Relaxed point defects in Ag2HgGeTeS3 (Cm)

Each is one defect in a periodic cell, named by the atoms that it adds and removes. Nearby atoms may have rearranged, and its site needn't be the most stable one. Unless it was free, the lattice is the bulk crystal's, which may come from another functional.

One Te vacancy (Ag16Ge8Hg8S24Te7), relaxed in r2SCAN+rVV10:
63
Lattice="-8.2986 -7.9562 -0.0555 8.2986 -7.9562 0.0555 0.2158 23.8687 11.8246" pbc="T T T"
Ag 0.128 -9.576 0.023
Ag 0.128 -6.337 0.023
Ag 0.204 -14.288 0.065
Ag -4.203 -10.305 0.108
Ag -4.203 -5.607 0.108
Ag 0.204 -1.625 0.065
S -2.063 -1.821 1.318
S 2.103 -10.194 1.45
S -2.046 -9.728 1.356
S -2.046 -6.184 1.356
S 6.235 -6.135 1.373
S 2.103 -5.719 1.45
S -6.229 -5.945 1.582
S 2.069 -2.011 1.637
Ge -2.233 0 2.56
Ge -2.267 -7.956 2.748
Ge -6.406 -4.076 2.708
Hg 1.962 -7.956 2.829
Hg -2.338 -4.074 2.826
Ge 1.893 -3.881 2.763
Hg 5.96 -3.883 2.882
Hg 0.26 0 3.702
S 4.155 0 3.91
S 0.029 -3.814 4.029
S -3.907 0 3.975
S 0.029 3.814 4.029
Te -0.266 7.956 4.434
Te -4.504 3.962 4.481
Te 3.794 3.995 4.537
Ag 4.487 1.532 5.837
Ag 0.194 5.552 5.837
Ag -3.811 6.425 5.781
Ag 0.194 10.36 5.837
Ag 0.323 -2.194 5.866
Ag -3.914 1.598 5.931
Ag 0.323 2.194 5.866
Ag 4.385 6.358 5.986
S -1.85 2.139 7.238
S -6.007 6.206 7.22
S 2.292 1.751 7.276
S -1.913 5.757 7.284
S 6.449 5.817 7.294
S 2.195 6.181 7.277
S 2.195 9.731 7.277
S -1.913 10.156 7.284
Ge -2.039 3.944 8.6
Ge -6.232 7.956 8.609
Ge -2.039 11.968 8.6
Hg 2.085 3.964 8.711
Ge 2.034 7.956 8.65
Hg 2.085 11.949 8.711
Hg -2.083 7.956 8.757
Hg 6.165 7.956 8.818
S 4.416 11.827 9.911
S -3.882 12.042 9.856
S 0.235 15.912 9.917
S 0.229 7.956 9.951
Te -0.12 11.926 10.347
Te -4.347 15.912 10.342
Te -0.12 19.899 10.347
Te 3.982 15.912 10.415
Ag 4.395 13.457 11.817
Ag 4.395 18.368 11.817

Ga in place of one Ge atom (Ag12GaGe5Hg6S18Te6, charge +1), loosely relaxed in r2SCAN+rVV10:
48
Lattice="8.1907 -3.9781 -5.8568 -8.4065 3.9781 -5.9677 8.2986 7.9562 0.0555" pbc="T T T"
S 6.256 6.252 -10.477
S 1.905 2.137 -10.364
Ga 5.486 0.432 -9.115
Hg 5.657 4.155 -9.087
Ge 5.88 8.011 -9.121
Ge 1.69 3.945 -9.046
Hg 1.552 0.147 -8.719
S 3.959 7.685 -8.059
S 8.112 3.817 -7.831
S -0.132 3.947 -7.768
Te 7.725 -0.254 -7.688
S 3.886 0.041 -7.665
Te -4.606 3.961 -7.377
Te -0.464 7.929 -7.409
Te 3.597 4.063 -7.31
Te 11.887 3.931 -7.175
Te 7.577 7.989 -7.18
Ag 3.393 9.319 -6.369
Ag 8.354 5.5 -6.007
Ag -4.232 6.41 -5.987
Ag 8.417 -2.354 -5.907
Ag 4.265 -1.661 -5.89
Ag 4.252 1.764 -5.907
Ag 0.062 5.573 -5.88
Ag 0.351 10.17 -5.869
Ag 12.62 1.568 -5.761
Ag 0.001 2.382 -5.8
Ag 8.391 2.473 -5.805
Ag 4.295 6.474 -5.84
S -2.167 6.001 -4.675
S 10.334 1.653 -4.562
S 2.074 6.217 -4.577
S 10.324 6.196 -4.551
S 6.253 -2.126 -4.525
S 2.087 1.757 -4.51
S 6.232 2.158 -4.51
S 6.261 5.786 -4.494
S 2.196 9.802 -4.278
S -1.577 2.44 -3.722
Hg 9.963 3.961 -3.275
Ge 1.874 -0.032 -3.172
Hg 1.949 4.027 -3.18
Ge 6.031 3.968 -3.171
Ge 1.837 7.908 -3.117
Hg 5.965 -0.005 -3.034
Hg 5.984 7.754 -2.777
S 4.191 4.028 -1.921
S 8.389 7.842 -1.764

Ga in place of one Ge atom (Ag24GaGe11Hg12S36Te12, charge -1), relaxed in r2SCAN+rVV10:
96
Lattice="12.5558 0 5.9955 -0.2158 -7.9562 -11.8246 -0.2158 7.9562 -11.8246" pbc="T T T"
Hg 1.542 0 -20.676
S 3.805 -0.007 -19.55
Te 7.539 0.002 -19.109
Ag -0.168 -2.397 -17.737
Ag 4 -1.622 -17.675
Ag 3.999 1.621 -17.69
Ag -0.171 2.389 -17.728
S 5.995 -2.212 -16.311
S 1.813 -1.778 -16.336
S 1.813 1.78 -16.336
S 5.992 2.215 -16.312
Ge 1.611 0 -14.971
Hg 1.549 -3.977 -14.933
Hg 5.705 0 -14.931
Ge 9.918 0.001 -14.918
Hg 1.55 3.977 -14.932
S 3.918 -3.971 -13.721
S -0.239 -0.009 -13.741
S 8.064 -0.006 -13.691
S 3.919 3.96 -13.722
Te 7.699 -3.991 -13.195
Te 3.536 0.006 -13.237
Te 11.818 -0.001 -13.158
Te 7.698 3.992 -13.194
Ag -0.033 -6.392 -11.811
Ag 4.079 -5.541 -11.778
Ag 4.112 -2.382 -11.785
Ag -0.053 -1.596 -11.813
Ag 8.236 -1.594 -11.756
Ag -0.051 1.589 -11.824
Ag 8.241 1.593 -11.765
Ag 4.107 2.392 -11.772
Ag 4.077 5.554 -11.795
Ag -0.037 6.395 -11.802
S 6.075 -6.164 -10.445
S 1.93 -5.769 -10.397
S 1.937 -2.195 -10.428
S 10.232 -2.199 -10.363
S 6.091 -1.785 -10.376
S 6.091 1.789 -10.38
S 1.934 2.197 -10.425
S 10.232 2.202 -10.362
S 1.929 5.772 -10.397
S 6.069 6.171 -10.443
Hg 5.788 -4.081 -9.052
Ge 1.732 -3.981 -9.062
Ge 1.73 3.983 -9.061
Hg 5.786 4.081 -9.055
Ge 10.025 -3.979 -8.993
Hg 1.672 -0.003 -9.021
Ge 5.885 0.002 -9.036
Hg 9.945 0 -8.972
Ge 10.024 3.981 -8.992
S -0.118 -3.977 -7.83
S 8.17 -3.973 -7.784
S 4.034 -0.007 -7.804
S -0.12 3.958 -7.828
S 8.167 3.959 -7.786
Te 3.652 -3.955 -7.325
Te 7.791 0.005 -7.279
Te 3.653 3.963 -7.323
Te 11.945 -3.989 -7.249
Te 11.944 3.991 -7.247
Ag 8.368 -5.602 -5.883
Ag 0.061 -2.405 -5.897
Ag 8.362 -2.401 -5.854
Ag 4.214 -1.573 -5.856
Ag 4.217 1.577 -5.871
Ag 0.061 2.395 -5.887
Ag 8.369 5.604 -5.898
Ag 8.359 2.407 -5.839
S 10.352 -6.183 -4.463
S 6.204 -2.188 -4.474
S 2.049 -1.774 -4.509
S 10.343 -1.777 -4.451
S 2.052 1.777 -4.51
S 10.345 1.78 -4.451
S 6.202 2.194 -4.473
S 10.35 6.185 -4.462
Ge 5.994 -3.975 -3.113
Hg 10.076 -4.006 -3.058
Ge 1.833 0.001 -3.139
Ge 10.14 0 -3.084
Ge 5.993 3.977 -3.112
Hg 10.076 4.006 -3.058
Hg 5.932 0.002 -3.042
S -0.021 -0.006 -1.924
S 8.3 -0.009 -1.843
Te 3.742 0.01 -1.383
Te 12.059 -0.002 -1.339
Ag 8.466 -1.577 0.114
Ag 8.473 1.571 0.1
S 10.468 -2.2 1.473
S 10.467 2.201 1.474
Ga 6.053 0.004 2.771
Hg 10.127 -0.003 2.912
